Relaxed structures: P63/mcm Zr5Al3C(10-11) on R-3 Pd20Te7(11-20)

2 cells of Zr5Al3C(10-11) on 2 of Pd20Te7(11-20), with [11-2-3] along [1-102]; the film is strained by +2.8% and −0.7% in the plane and −0.7% along its normal. The learned potential PET-MAD placed the film on the substrate, for up to three pairs of terminations. DFT then relaxed up to 6 Å on each side of the interface, with the rest of the substrate held and the rest of the film rigid, and the same atoms of each slab alone.

The interface (36 Al, 12 C, 80 Pd, 28 Te and 60 Zr atoms), relaxed in r2SCAN+rVV10:
216
Lattice="-2.4112 9.8793 0 -15.6376 0 0 0 0 38.4" pbc="T T F"
Te -14.255 3.318 6.937
Te -6.436 3.318 6.937
Pd -15.711 1.157 7.394
Pd -7.893 1.157 7.394
Pd -12.604 5.218 7.611
Pd -4.785 5.218 7.611
Te -10.45 1.668 7.684
Te -2.631 1.668 7.684
Pd -8.795 3.92 7.863
Pd -0.977 3.92 7.863
Pd -13.983 9.185 7.923
Pd -6.164 9.185 7.923
Te -16.722 8.837 8.283
Te -8.903 8.837 8.283
Pd -15.366 6.449 8.511
Pd -7.547 6.449 8.511
Pd -10.37 6.494 8.68
Pd -2.551 6.494 8.68
Pd -13.325 1.481 8.795
Pd -5.506 1.481 8.795
Pd -11.379 9.234 9.201
Pd -3.56 9.234 9.201
Pd -11.166 3.679 9.29
Pd -3.347 3.679 9.29
Te -12.913 7.095 9.319
Te -5.094 7.095 9.319
Pd -14.211 4.114 9.569
Pd -6.393 4.114 9.569
Pd -16.066 2.032 9.899
Pd -8.248 2.032 9.899
Pd -10.973 1.041 10.28
Pd -3.155 1.041 10.28
Pd -14.986 8.72 10.347
Pd -7.167 8.72 10.347
Te -16.797 4.958 10.366
Te -8.978 4.958 10.366
Pd -17.461 7.754 11.062
Pd -9.643 7.754 11.062
Pd -11.637 5.608 11.274
Pd -3.818 5.608 11.274
Te -12.771 2.91 11.359
Te -4.952 2.91 11.359
Pd -14.478 6.124 11.557
Pd -6.66 6.124 11.557
Pd -14.105 0.725 11.672
Pd -6.287 0.725 11.672
Pd -12.455 8.274 11.746
Pd -4.636 8.274 11.746
Te -8.984 0.815 11.989
Te -1.165 0.815 11.989
Pd -10.332 3.261 12.227
Pd -2.514 3.261 12.227
Pd -15.321 3.396 12.197
Pd -7.502 3.396 12.197
Te -15.466 8.221 12.883
Te -7.647 8.221 12.883
Pd -9.122 5.69 13.011
Pd -11.597 0.707 13.055
Pd -3.822 0.697 13.073
Pd -16.84 5.715 13.06
Pd -5.214 4.366 13.536
Pd -13.144 4.366 13.597
Te -3.667 6.563 13.622
Pd -10.094 9.085 13.632
Te -11.542 6.489 13.697
Pd -2.302 9.074 13.678
Pd -14.174 1.705 14.412
Pd -6.307 1.81 14.367
Pd -6.952 6.462 14.535
Pd -1.468 1.526 14.56
Pd -12.713 8.636 14.579
Pd -4.924 8.661 14.621
Pd -9.2 1.416 14.67
Te -7.735 3.947 14.842
Pd -10.473 4.019 14.816
Te -15.614 3.909 14.855
Pd -2.661 4.171 14.936
Pd -14.877 6.439 14.995
Pd -15.326 9.262 15.321
Pd -7.649 9.333 15.345
Pd -9.635 7.126 15.524
Te -11.714 1.826 15.584
Te -3.898 1.918 15.623
Pd -2.043 6.993 15.635
Pd -4.773 5.875 15.907
Pd -12.557 5.477 16.085
Te -17.744 9.603 16.413
Te -9.956 9.708 16.654
Pd -13.693 3.132 16.892
Te -5.97 7.988 16.929
Te -13.374 7.829 16.978
Pd -7.619 5.773 17.117
Pd -2.273 0.498 17.296
Pd -6.091 2.018 17.306
Pd -8.659 3.046 17.297
Te -10.313 5.177 17.357
Pd -9.956 0.6 17.498
Pd -15.931 4.605 17.502
Te -2.92 5.226 17.557
Pd -15.918 7.526 17.575
Pd -12.622 0.396 18.025
Pd -15.831 1.983 18.322
Pd -5.545 4.713 18.308
Pd -9.326 7.622 18.316
Zr -4.783 0.046 18.724
Zr -13.707 5.36 18.762
Pd -3.072 2.918 19.061
Al -13.455 2.378 19.234
Pd -10.82 2.979 19.17
Pd -12.03 8.145 19.227
Pd -4.281 8.147 19.206
Al -6.897 6.99 19.342
Zr -8.101 1.058 19.547
Zr -17.252 9.538 19.505
Zr -8.264 4.502 19.628
Al -5.611 2.726 19.693
Al -14.695 8.011 19.691
Al -1.95 0.779 19.826
Zr -17.065 6.139 19.765
Al -10.934 5.808 19.978
Zr -11.171 0.546 20.647
Zr -16.079 3.199 20.738
C -2.487 4.376 20.694
Zr -4.479 5.351 20.697
C -11.527 9.446 20.786
Zr -9.387 8.087 20.918
Zr -12.505 3.924 21.392
Zr -5.908 8.797 21.385
Al -5.809 0.698 21.545
Al -9.665 2.839 21.515
Al -3.053 7.828 21.469
Al -14.846 5.672 21.593
Zr -3.358 2.397 21.838
Al -13.836 1.416 21.911
Zr -12.427 7.375 21.864
Al -7.195 6.256 21.993
Zr -6.869 3.421 22.111
Zr -15.927 8.455 22.143
C -1.351 2.863 22.849
Zr -8.534 0.201 22.867
Zr -1.891 5.122 22.868
C -10.409 7.803 22.896
Zr -0.785 0.572 22.956
Zr -9.822 5.5 22.953
Zr -11.553 2.232 23.58
Al -4.582 4.287 23.644
Zr -4.904 7.184 23.582
Al -13.633 9.24 23.665
Al -3.434 0.073 24.014
Zr -14.968 3.228 23.959
Al -12.466 5.011 24.028
Zr -8.338 8.158 23.98
Zr -5.879 1.779 24.249
Al -8.711 2.883 24.28
Zr -14.904 6.726 24.283
Al -2.091 7.825 24.286
Zr -2.326 2.563 24.964
Zr -11.35 7.503 24.964
C -15.901 1.41 25.064
C -9.288 6.35 25.064
Zr -13.841 0.254 25.164
Zr -7.228 5.193 25.164
Zr -10.275 0.973 25.8
Al -16.518 4.907 25.79
Zr -3.662 5.913 25.8
Al -9.904 9.847 25.79
Al -12.679 2.705 26.157
Zr -10.225 4.539 26.167
Al -6.066 7.644 26.157
Zr -3.612 9.479 26.167
Zr -4.715 0.518 26.539
Al -4.974 3.435 26.504
Zr -13.74 5.457 26.539
Al -13.998 8.374 26.504
Zr -15.385 2.239 27.185
Zr -8.772 7.178 27.185
Zr -7.644 2.645 27.294
C -8.2 4.915 27.253
Zr -16.668 7.585 27.294
C -17.225 9.854 27.253
Zr -2.676 4.306 27.963
Zr -11.7 9.246 27.963
Al -2.394 1.424 28.112
Al -11.419 6.364 28.112
Zr -12.804 0.38 28.359
Al -10.362 2.149 28.413
Zr -6.191 5.319 28.359
Al -3.749 7.088 28.413
Al -15.548 4.88 28.667
Al -8.935 9.819 28.667
Zr -12.805 3.848 28.783
Zr -6.192 8.787 28.783
Zr -9.188 4.633 29.316
Zr -2.575 9.572 29.316
C -7.116 3.448 29.372
C -16.14 8.388 29.372
Zr -5.013 2.322 29.467
Zr -14.037 7.261 29.467
Zr -1.357 3.051 30.274
Zr -10.382 7.991 30.274
Zr -8.094 1.619 30.36
Al -14.312 1.982 30.378
Zr -17.118 6.559 30.36
Al -7.699 6.921 30.378
Al -3.948 4.853 30.48
Al -12.972 9.793 30.48
Al -2.722 0.592 30.761
Al -11.747 5.532 30.761
Zr -11.447 2.603 30.958
Zr -4.834 7.543 30.958
Zr -6.612 4.066 31.379
Zr -15.636 9.005 31.379
C -6.191 1.924 31.494
Zr -14.482 4.906 31.485
C -15.215 6.863 31.494
Zr -7.869 9.845 31.485

The strained slab of P63/mcm Zr5Al3C(10-11) alone (36 Al, 12 C and 60 Zr atoms), relaxed in r2SCAN+rVV10:
108
Lattice="-2.4112 9.8793 0 -15.6376 0 0 0 0 25.6" pbc="T T F"
Zr -4.651 0.107 6.671
Zr -13.676 5.046 6.672
Al -13.514 2.049 6.806
Al -6.902 6.989 6.805
Al -5.595 2.783 7.141
Al -14.62 7.724 7.139
Zr -7.908 1.048 7.317
Zr -8.127 4.524 7.309
Zr -16.933 5.988 7.318
Zr -17.155 9.465 7.311
Al -1.725 0.743 7.421
Al -10.747 5.68 7.423
C -2.437 4.343 8.081
C -11.46 9.282 8.081
Zr -11.075 0.373 8.2
Zr -4.462 5.312 8.2
Zr -16.022 3.116 8.278
Zr -9.409 8.056 8.277
Zr -12.34 3.809 8.69
Zr -5.725 8.748 8.69
Al -9.575 2.761 8.982
Al -2.962 7.7 8.984
Zr -3.322 2.449 9.135
Zr -12.347 7.389 9.134
Al -5.73 0.576 9.219
Al -14.755 5.515 9.219
Al -13.785 1.33 9.429
Al -7.172 6.27 9.428
Zr -6.823 3.4 9.603
Zr -15.847 8.338 9.601
Zr -8.454 0.168 10.334
C -1.327 2.845 10.288
Zr -1.841 5.108 10.335
C -10.351 7.785 10.288
Zr -0.755 0.561 10.389
Zr -9.78 5.5 10.39
Zr -11.543 2.302 10.986
Al -4.512 4.319 11.041
Zr -4.931 7.24 10.986
Al -13.537 9.26 11.04
Al -3.491 0.152 11.339
Al -12.515 5.092 11.34
Zr -14.925 3.219 11.439
Zr -8.312 8.159 11.438
Al -8.721 2.887 11.721
Al -2.108 7.827 11.721
Zr -5.901 1.875 11.76
Zr -14.926 6.816 11.76
Zr -2.285 2.553 12.395
Zr -11.309 7.493 12.395
C -15.861 1.4 12.495
C -9.247 6.34 12.495
Zr -13.8 0.243 12.595
Zr -7.187 5.183 12.595
Zr -10.234 0.963 13.231
Al -16.477 4.897 13.221
Zr -3.621 5.903 13.231
Al -9.864 9.837 13.221
Al -12.639 2.694 13.588
Zr -10.184 4.529 13.598
Al -6.025 7.634 13.588
Zr -3.571 9.469 13.598
Al -4.933 3.425 13.935
Al -13.957 8.364 13.935
Zr -4.674 0.508 13.97
Zr -13.699 5.447 13.97
Zr -15.344 2.228 14.616
Zr -8.731 7.168 14.616
Zr -7.603 2.635 14.725
C -8.16 4.905 14.685
Zr -16.627 7.575 14.725
C -17.184 9.844 14.685
Zr -2.635 4.296 15.394
Zr -11.659 9.236 15.394
Al -2.354 1.414 15.543
Al -11.378 6.354 15.543
Zr -12.763 0.369 15.79
Al -10.322 2.139 15.844
Zr -6.15 5.309 15.79
Al -3.708 7.078 15.844
Al -15.508 4.87 16.098
Al -8.894 9.809 16.098
Zr -12.764 3.837 16.214
Zr -6.151 8.777 16.214
Zr -9.147 4.623 16.747
Zr -2.534 9.562 16.747
C -7.075 3.438 16.803
C -16.099 8.378 16.803
Zr -4.972 2.312 16.898
Zr -13.997 7.251 16.898
Zr -1.317 3.041 17.705
Zr -10.341 7.981 17.705
Zr -8.053 1.609 17.791
Al -14.271 1.971 17.81
Zr -17.077 6.548 17.791
Al -7.658 6.911 17.81
Al -3.907 4.843 17.912
Al -12.931 9.783 17.912
Al -2.682 0.582 18.192
Al -11.706 5.522 18.192
Zr -11.406 2.593 18.389
Zr -4.793 7.532 18.389
Zr -6.571 4.056 18.811
Zr -15.595 8.995 18.811
C -6.15 1.913 18.926
Zr -14.442 4.896 18.916
C -15.174 6.853 18.926
Zr -7.829 9.835 18.916

The interface (36 Al, 12 C, 80 Pd, 28 Te and 60 Zr atoms), relaxed in r2SCAN+rVV10:
216
Lattice="-2.4112 9.8793 0 -15.6376 0 0 0 0 38.4" pbc="T T F"
Te -10.148 1.684 7.02
Te -2.329 1.684 7.02
Pd -14.011 9.336 7.162
Pd -6.192 9.336 7.162
Pd -16.573 4.033 7.261
Pd -8.754 4.033 7.261
Te -16.705 9.033 7.74
Te -8.886 9.033 7.74
Pd -10.473 6.435 7.971
Pd -2.654 6.435 7.971
Pd -15.555 6.619 7.994
Pd -7.736 6.619 7.994
Pd -13.232 1.54 8.197
Pd -5.414 1.54 8.197
Pd -11.32 3.719 8.348
Pd -3.501 3.719 8.348
Pd -11.471 9.136 8.288
Pd -3.652 9.136 8.288
Te -12.983 6.909 8.413
Te -5.165 6.909 8.413
Pd -14.167 4.257 8.727
Pd -6.348 4.257 8.727
Pd -15.891 1.819 8.809
Pd -8.072 1.819 8.809
Pd -10.845 1.136 9.527
Pd -3.026 1.136 9.527
Te -16.808 4.934 9.637
Te -8.989 4.934 9.637
Pd -14.746 8.761 9.658
Pd -6.927 8.761 9.658
Pd -17.39 7.901 10.172
Pd -9.571 7.901 10.172
Te -12.778 2.949 10.48
Te -4.959 2.949 10.48
Pd -11.678 5.57 10.473
Pd -3.859 5.57 10.473
Pd -14.498 6.125 10.838
Pd -6.679 6.125 10.838
Pd -14.073 0.723 10.878
Pd -6.255 0.723 10.878
Pd -12.326 8.273 10.925
Pd -4.507 8.273 10.925
Te -8.907 0.868 11.169
Te -1.088 0.868 11.169
Pd -15.341 3.32 11.337
Pd -7.522 3.32 11.337
Pd -10.352 3.235 11.482
Pd -2.533 3.235 11.482
Te -15.466 8.221 12.077
Te -7.647 8.221 12.077
Pd -11.505 0.46 12.266
Pd -3.686 0.46 12.266
Pd -16.962 5.799 12.276
Pd -9.143 5.799 12.276
Pd -10.111 9.02 12.737
Pd -2.292 9.02 12.737
Pd -13.126 4.338 12.832
Pd -5.303 4.361 12.834
Te -11.565 6.539 12.89
Te -3.838 6.524 12.979
Pd -9.41 1.537 13.621
Pd -1.642 1.617 13.644
Pd -6.555 1.821 13.635
Pd -14.508 1.703 13.659
Pd -14.676 6.567 13.948
Te -15.623 4.092 14.039
Te -7.779 4.158 13.972
Pd -10.461 4.204 14.106
Pd -6.789 6.604 14.114
Pd -12.519 8.642 14.131
Pd -2.696 4.25 14.162
Pd -4.665 8.752 14.22
Te -12.006 2.042 14.344
Pd -7.777 9.339 14.463
Pd -15.492 9.346 14.576
Te -4.068 2.026 14.668
Pd -1.807 7.154 14.754
Pd -9.742 7.219 15.006
Pd -12.341 5.876 15.291
Te -7.862 0.022 15.387
Te -2.42 9.698 15.425
Pd -4.337 6.121 15.665
Pd -5.802 3.629 15.877
Pd -0.591 2.334 16.024
Pd -8.795 2.552 15.992
Pd -10.766 0.501 16.21
Te -14.023 7.822 16.221
Te -6.311 8.149 16.238
Pd -14.112 4.17 16.46
Pd -2.743 0.621 16.598
Pd -11.474 3.243 16.582
Pd -3.105 3.433 16.924
Te -10.349 5.506 17.025
Te -1.937 5.777 16.996
Pd -13.24 1.137 17.379
Pd -6.463 5.884 17.446
Pd -16.35 8.235 17.477
Pd -11.343 8.729 17.55
Pd -4.874 1.615 17.95
Pd -8.697 7.452 17.872
Te -7.533 3.53 17.964
Pd -12.86 6.217 17.978
Pd -2.821 9.867 18.089
Te -15.411 2.911 18.404
Pd -3.635 7.089 18.547
Pd -10.013 1.933 18.568
Pd -15.388 5.611 18.757
Zr -13.965 9.095 18.919
Pd -9.105 9.858 18.921
Zr -4.803 4.185 18.999
C -11.992 1.376 19.061
Zr -12.646 3.568 19.119
Zr -2.289 1.799 19.193
C -5.467 6.332 19.222
Zr -6.214 8.544 19.163
Zr -10.851 6.893 19.581
Al -2.099 4.815 19.762
Al -11.383 9.812 19.852
Zr -16.759 7.532 20.076
Zr -14.121 0.931 20.175
Al -9.977 4.135 20.243
Zr -7.549 5.929 20.186
Al -3.554 9.19 20.316
Al -4.828 1.331 20.448
Zr -7.502 2.313 20.435
Al -13.788 6.406 20.469
Zr -11.147 1.658 21.24
C -13.213 2.795 21.206
C -6.682 7.739 21.238
Zr -15.265 3.958 21.334
Zr -4.538 6.633 21.292
Zr -8.718 8.874 21.386
Zr -3.202 3.241 21.814
Al -14.999 9.044 21.849
Al -5.993 4.204 21.967
Zr -12.175 8.165 21.97
Al -0.852 1.469 22.155
Al -9.838 6.39 22.248
Zr -12.303 4.636 22.301
Zr -5.726 9.593 22.302
Al -1.873 5.739 22.498
Al -8.536 0.794 22.653
Zr -8.77 3.66 22.736
Zr -2.156 8.595 22.69
Zr -13.784 1.962 23.316
C -14.332 4.235 23.399
Zr -7.149 6.901 23.354
C -7.721 9.179 23.434
Zr -5.876 1.583 23.483
Zr -14.883 6.512 23.491
Al -11.122 2.757 24.149
Zr -4.191 4.822 24.11
Zr -13.274 9.725 24.112
Al -4.506 7.725 24.153
Al -3.183 2.031 24.511
Zr -16.363 3.86 24.501
Al -12.207 6.97 24.511
Zr -9.75 8.8 24.501
Zr -0.777 0.301 24.871
Al -7.017 4.236 24.879
Zr -9.801 5.24 24.871
Al -16.042 9.175 24.879
Zr -13.37 4.524 25.499
Zr -6.757 9.463 25.499
C -6.408 0.737 25.599
C -15.432 5.677 25.599
Zr -8.468 1.894 25.699
Zr -1.855 6.834 25.699
Zr -12.034 1.174 26.335
Al -14.816 2.18 26.325
Zr -5.42 6.114 26.335
Al -8.203 7.119 26.325
Zr -5.478 2.561 26.694
Al -3.004 4.389 26.682
Zr -14.503 7.5 26.694
Al -12.029 9.329 26.682
Al -10.723 3.638 27.047
Al -4.11 8.577 27.047
Zr -1.999 1.597 27.13
Zr -11.024 6.537 27.13
Zr -15.955 4.849 27.695
Zr -9.341 9.789 27.695
C -7.51 2.207 27.798
Zr -8.069 4.464 27.799
C -16.535 7.146 27.798
Zr -17.093 9.403 27.799
Zr -13.052 2.774 28.482
Zr -6.439 7.713 28.482
Al -4.317 0.683 28.662
Al -13.342 5.622 28.662
Al -12.007 0.017 28.95
Zr -9.498 1.785 28.956
Al -5.394 4.956 28.95
Zr -2.885 6.725 28.956
Al -15.84 2.239 29.28
Zr -3.036 3.219 29.282
Al -9.227 7.179 29.28
Zr -12.061 8.159 29.282
Zr -6.566 2.469 29.85
Zr -15.59 7.408 29.85
Zr -10.69 4.692 29.936
Zr -4.076 9.632 29.936
C -8.661 3.724 30.02
C -17.686 8.663 30.02
Al -1.237 4.912 30.595
Al -10.261 9.852 30.595
Zr -14.158 0.409 30.843
Zr -7.545 5.348 30.843
Al -11.82 2.145 30.922
Zr -14.193 3.953 30.86
Al -5.207 7.085 30.922
Zr -7.58 8.893 30.86
Al -3.975 1.496 31.275
Al -12.999 6.435 31.275
Zr -4.174 4.481 31.418
Zr -13.198 9.42 31.418

The strained slab of P63/mcm Zr5Al3C(10-11) alone (36 Al, 12 C and 60 Zr atoms), relaxed in r2SCAN+rVV10:
108
Lattice="-2.4112 9.8793 0 -15.6376 0 0 0 0 25.6" pbc="T T F"
C -12.306 1.252 6.707
Zr -4.968 4.218 6.721
C -5.692 6.191 6.707
Zr -13.993 9.157 6.721
Zr -12.77 3.388 6.78
Zr -6.157 8.328 6.78
Zr -1.947 1.909 7.195
Zr -10.971 6.849 7.195
Al -2.269 4.91 7.42
Al -11.293 9.85 7.42
Al -10.09 4.173 7.675
Al -3.477 9.112 7.675
Zr -14.251 0.948 7.795
Al -4.792 1.284 7.791
Zr -7.638 5.887 7.795
Al -13.816 6.223 7.791
Zr -7.46 2.426 7.885
Zr -16.484 7.365 7.885
Zr -11.164 1.657 8.721
Zr -4.551 6.597 8.721
C -13.295 2.765 8.772
C -6.682 7.705 8.772
Zr -15.335 3.925 8.863
Zr -8.722 8.865 8.863
Zr -3.322 3.156 9.36
Zr -12.346 8.095 9.36
Al -6.071 4.248 9.543
Al -15.096 9.188 9.543
Al -0.886 1.455 9.763
Zr -12.362 4.626 9.812
Al -9.911 6.395 9.763
Zr -5.749 9.566 9.812
Al -8.504 0.737 10.045
Al -1.89 5.676 10.045
Zr -8.819 3.602 10.166
Zr -2.206 8.541 10.166
Zr -13.814 1.942 10.871
C -14.373 4.226 10.903
Zr -7.201 6.882 10.871
C -7.76 9.166 10.903
Zr -5.899 1.563 10.984
Zr -14.924 6.503 10.984
Zr -4.181 4.796 11.604
Zr -13.205 9.736 11.604
Al -11.157 2.761 11.656
Al -4.544 7.701 11.656
Al -3.205 2.006 12.013
Zr -16.385 3.835 12.003
Al -12.229 6.946 12.013
Zr -9.772 8.775 12.003
Zr -0.799 0.276 12.373
Al -7.04 4.211 12.381
Zr -9.823 5.216 12.373
Al -16.064 9.151 12.381
Zr -13.392 4.499 13.002
Zr -6.779 9.439 13.002
C -6.43 0.712 13.102
C -15.454 5.652 13.102
Zr -8.49 1.869 13.202
Zr -1.877 6.809 13.202
Zr -12.056 1.149 13.837
Al -14.838 2.155 13.827
Zr -5.443 6.089 13.837
Al -8.225 7.095 13.827
Zr -5.501 2.536 14.197
Al -3.026 4.364 14.185
Zr -14.525 7.476 14.197
Al -12.051 9.304 14.185
Al -10.745 3.613 14.549
Al -4.132 8.553 14.549
Zr -2.021 1.572 14.632
Zr -11.046 6.512 14.632
Zr -15.977 4.824 15.197
Zr -9.364 9.764 15.197
C -7.532 2.182 15.3
Zr -8.091 4.439 15.301
C -16.557 7.122 15.3
Zr -17.115 9.379 15.301
Zr -13.074 2.749 15.984
Zr -6.461 7.689 15.984
Al -4.339 0.658 16.164
Al -13.364 5.598 16.164
Zr -9.52 1.76 16.458
Al -5.416 4.932 16.452
Zr -2.907 6.7 16.458
Al -14.44 9.871 16.452
Al -15.862 2.215 16.782
Zr -3.059 3.194 16.784
Al -9.249 7.154 16.782
Zr -12.083 8.134 16.784
Zr -6.588 2.444 17.352
Zr -10.712 4.668 17.438
Zr -15.612 7.384 17.352
Zr -4.098 9.607 17.438
C -8.683 3.699 17.522
C -17.708 8.639 17.522
Al -1.259 4.888 18.097
Al -10.283 9.827 18.097
Zr -14.18 0.384 18.345
Zr -7.567 5.323 18.345
Al -11.842 2.12 18.424
Zr -14.215 3.928 18.362
Al -5.229 7.06 18.424
Zr -7.602 8.868 18.362
Al -3.997 1.471 18.777
Al -13.021 6.411 18.777
Zr -4.196 4.456 18.92
Zr -13.221 9.396 18.92

The interface (36 Al, 12 C, 80 Pd, 28 Te and 60 Zr atoms), relaxed in r2SCAN+rVV10:
216
Lattice="-2.4112 9.8793 0 -15.6376 0 0 0 0 38.4" pbc="T T F"
Te -14.255 3.318 6.963
Te -6.436 3.318 6.963
Pd -15.711 1.157 7.419
Pd -7.893 1.157 7.419
Pd -12.604 5.218 7.636
Pd -4.785 5.218 7.636
Te -10.45 1.668 7.709
Te -2.631 1.668 7.709
Pd -8.795 3.92 7.888
Pd -0.977 3.92 7.888
Pd -13.983 9.185 7.948
Pd -6.164 9.185 7.948
Te -16.722 8.837 8.308
Te -8.903 8.837 8.308
Pd -15.366 6.449 8.536
Pd -7.547 6.449 8.536
Pd -10.37 6.494 8.705
Pd -2.551 6.494 8.705
Pd -13.325 1.481 8.82
Pd -5.506 1.481 8.82
Pd -11.379 9.234 9.226
Pd -3.56 9.234 9.226
Pd -11.166 3.679 9.315
Pd -3.347 3.679 9.315
Te -12.913 7.095 9.344
Te -5.094 7.095 9.344
Pd -14.211 4.114 9.594
Pd -6.393 4.114 9.594
Pd -16.066 2.032 9.924
Pd -8.248 2.032 9.924
Pd -10.973 1.041 10.305
Pd -3.155 1.041 10.305
Te -16.797 4.958 10.391
Te -8.978 4.958 10.391
Pd -14.986 8.72 10.372
Pd -7.167 8.72 10.372
Pd -17.461 7.754 11.087
Pd -9.643 7.754 11.087
Pd -11.637 5.608 11.299
Pd -3.818 5.608 11.299
Te -12.771 2.91 11.384
Te -4.952 2.91 11.384
Pd -14.478 6.124 11.582
Pd -6.66 6.124 11.582
Pd -14.105 0.725 11.697
Pd -6.287 0.725 11.697
Pd -12.455 8.274 11.771
Pd -4.636 8.274 11.771
Te -8.984 0.815 12.014
Te -1.165 0.815 12.014
Pd -15.321 3.396 12.223
Pd -7.502 3.396 12.223
Pd -10.332 3.261 12.253
Pd -2.514 3.261 12.253
Te -15.466 8.221 12.908
Te -7.647 8.221 12.908
Pd -3.788 0.555 13.005
Pd -11.596 0.513 13.094
Pd -16.86 5.699 13.101
Pd -9.13 5.8 13.127
Pd -5.369 4.454 13.649
Pd -2.324 8.954 13.582
Pd -12.967 4.222 13.696
Te -3.708 6.482 13.71
Pd -10.099 8.92 13.672
Te -11.576 6.594 13.767
Pd -6.641 1.621 14.393
Pd -9.447 1.826 14.444
Pd -14.377 1.538 14.475
Pd -1.571 1.647 14.458
Pd -14.423 6.388 14.473
Pd -4.909 8.552 14.641
Te -7.875 4.105 14.826
Pd -6.944 6.576 14.824
Te -15.689 3.944 14.863
Pd -2.786 4.21 14.94
Pd -12.586 8.799 15.012
Te -4.151 1.962 15.225
Te -11.971 2.206 15.23
Pd -10.463 4.404 15.265
Pd -15.303 8.963 15.416
Pd -7.608 9.282 15.492
Pd -1.867 6.99 15.581
Pd -9.622 7.309 16.022
Te -8.184 0.198 16.209
Te -2.55 9.751 16.165
Pd -4.611 6.047 16.298
Pd -12.229 6.209 16.326
Pd -5.822 3.552 16.426
Pd -2.731 0.393 16.766
Pd -13.284 3.739 16.967
Te -14.673 6.793 17.039
Pd -10.683 1.055 17.132
Pd -13.612 1.05 17.273
Te -6.254 7.851 17.295
Pd -8.502 2.813 17.362
Pd -7.567 5.426 17.384
Pd -3.233 3.09 17.509
Te -2.465 5.666 17.863
Pd -16.681 8.224 17.922
Pd -12.065 8.524 17.915
Pd -15.725 4.343 18.015
Pd -9.008 9.296 18.081
Te -10.235 6.003 18.292
Pd -0.865 1.614 18.547
Pd -6.306 2.143 18.733
Pd -10.959 3.394 18.655
Pd -3.833 8.751 18.791
Zr -5.125 4.939 18.98
C -4.397 2.863 19.237
Zr -12.972 5.659 19.233
Zr -14.327 9.799 19.18
Zr -3.846 0.605 19.276
Zr -14.046 2.617 19.413
C -13.458 7.856 19.463
Al -7.865 4.198 19.586
Zr -7.927 7.273 19.615
Al -17.258 9.803 19.596
Zr -8.901 1.511 19.885
Zr -2.376 3.192 20.265
Al -15.526 4.883 20.425
Zr -2.288 6.971 20.393
Zr -11.318 8.078 20.413
Al -8.857 9.873 20.428
Al -5.127 7.597 20.642
Al -11.53 2.468 20.828
C -3.309 1.37 21.321
Zr -5.373 2.508 21.365
Zr -10.297 5.056 21.386
C -12.31 6.228 21.35
Zr -14.38 7.37 21.412
Zr -1.354 0.163 21.47
Al -10.599 0.029 21.935
Al -3.975 5.037 21.889
Zr -6.841 5.726 21.893
Zr -13.531 0.858 21.97
Al -15.731 2.719 22.23
Al -9.084 7.557 22.317
Zr -13.231 4.376 22.373
Zr -6.679 9.356 22.398
Al -8.12 3.259 22.504
Zr -7.832 0.449 22.741
Al -17.093 8.28 22.748
Zr -16.86 5.443 22.752
Zr -2.793 2.182 23.424
C -11.218 4.793 23.486
Zr -11.786 7.067 23.453
C -4.653 9.77 23.513
Zr -10.676 2.519 23.628
Zr -4.086 7.487 23.586
Zr -5.73 4.258 24.128
Al -5.477 1.354 24.211
Al -14.469 6.266 24.236
Zr -14.728 9.2 24.16
Zr -0.197 0.258 24.573
Al -13.378 2.088 24.583
Zr -9.222 5.198 24.573
Al -6.765 7.027 24.583
Zr -15.784 3.818 24.943
Zr -9.171 8.757 24.943
Al -2.93 4.822 24.951
Al -11.954 9.762 24.951
Zr -12.215 4.534 25.572
Zr -5.602 9.474 25.572
C -10.153 3.381 25.672
C -3.54 8.321 25.672
Zr -8.093 2.224 25.772
Zr -17.117 7.164 25.772
Al -1.745 1.939 26.397
Zr -4.527 2.944 26.407
Al -10.769 6.878 26.397
Zr -13.551 7.884 26.407
Zr -11.082 1.558 26.767
Al -6.943 4.669 26.755
Zr -4.469 6.497 26.767
Al -15.967 9.609 26.755
Al -5.838 0.481 27.119
Al -14.862 5.42 27.119
Zr -14.562 2.522 27.203
Zr -7.948 7.461 27.203
Zr -9.63 4.209 27.767
Zr -3.017 9.149 27.767
C -9.05 1.912 27.871
Zr -1.879 4.594 27.872
C -2.437 6.851 27.871
Zr -10.903 9.534 27.872
Zr -3.509 1.345 28.554
Zr -12.533 6.284 28.554
Al -12.243 3.436 28.734
Al -5.63 8.375 28.734
Zr -7.063 2.333 29.028
Al -4.554 4.102 29.023
Zr -16.087 7.273 29.028
Al -13.578 9.041 29.023
Zr -13.524 0.899 29.355
Al -0.721 1.879 29.352
Zr -6.911 5.839 29.355
Al -9.745 6.819 29.352
Zr -9.995 1.65 29.922
Zr -3.382 6.589 29.922
Zr -14.895 4.366 30.008
Zr -8.282 9.305 30.008
C -7.899 0.395 30.092
C -16.924 5.334 30.092
Al -8.711 4.146 30.667
Al -17.735 9.085 30.667
Zr -2.367 0.166 30.933
Zr -2.402 3.71 30.915
Zr -11.392 5.105 30.933
Zr -11.427 8.649 30.915
Al -4.741 1.974 30.994
Al -13.765 6.913 30.994
Al -12.586 2.623 31.347
Al -5.973 7.562 31.347
Zr -5.773 4.577 31.49
Zr -14.798 9.517 31.49
